Relaxed surfaces of CsCa2NH2 (P-3m1)

Miller indices refer to the conventional cell with roughly a = 3.7 Å, c = 9.3 Å. A slab's termination, or an adsorbate's site, needn't be the most stable one. Unless it was free, the lattice is the bulk crystal's, which may come from another functional.

A (0001) slab (8 Ca, 4 Cs, 8 H and 4 N atoms), relaxed in r2SCAN+rVV10:
24
Lattice="3.6492 0 0 0 6.3207 0 0 0 36.0733" pbc="T T F"
Cs 0 6.309 8.447
H 1.825 5.353 10.346
H 0 2.053 10.366
Ca 0 4.186 11.849
Ca 1.825 1.079 11.873
N 1.825 3.164 13.129
N 0 6.318 13.116
Ca 0 2.11 14.342
Ca 1.825 5.264 14.322
H 1.825 1.058 15.961
H 0 4.21 15.966
Cs 1.825 3.161 18.043
Cs 0 6.32 18.03
H 0 2.102 20.112
H 1.825 5.271 20.108
Ca 1.825 1.05 21.732
Ca 0 4.217 21.751
N 0 6.317 22.944
N 1.825 3.163 22.957
Ca 0 2.082 24.2
Ca 1.825 5.295 24.224
H 1.825 1.107 25.708
H 0 4.128 25.727
Cs 1.825 3.172 27.626

A (0001) slab (4 Ca, 2 Cs, 4 H and 2 N atoms), relaxed in r2SCAN+rVV10 with the first 5 atoms held:
12
Lattice="3.6492 0 0 -1.8246 3.1603 0 0 0 33.9992" pbc="T T F"
N 0 0 13.113
Ca 0 2.107 14.332
H 1.825 1.053 15.963
Cs 0 0 18.037
H 0 2.107 20.111
Cs 0 0 8.278
H 0 2.107 10.233
Ca 1.825 1.053 11.908
Ca 1.825 1.053 21.784
N 0 0 22.902
Ca 0 2.107 24.394
H 1.825 1.053 25.281
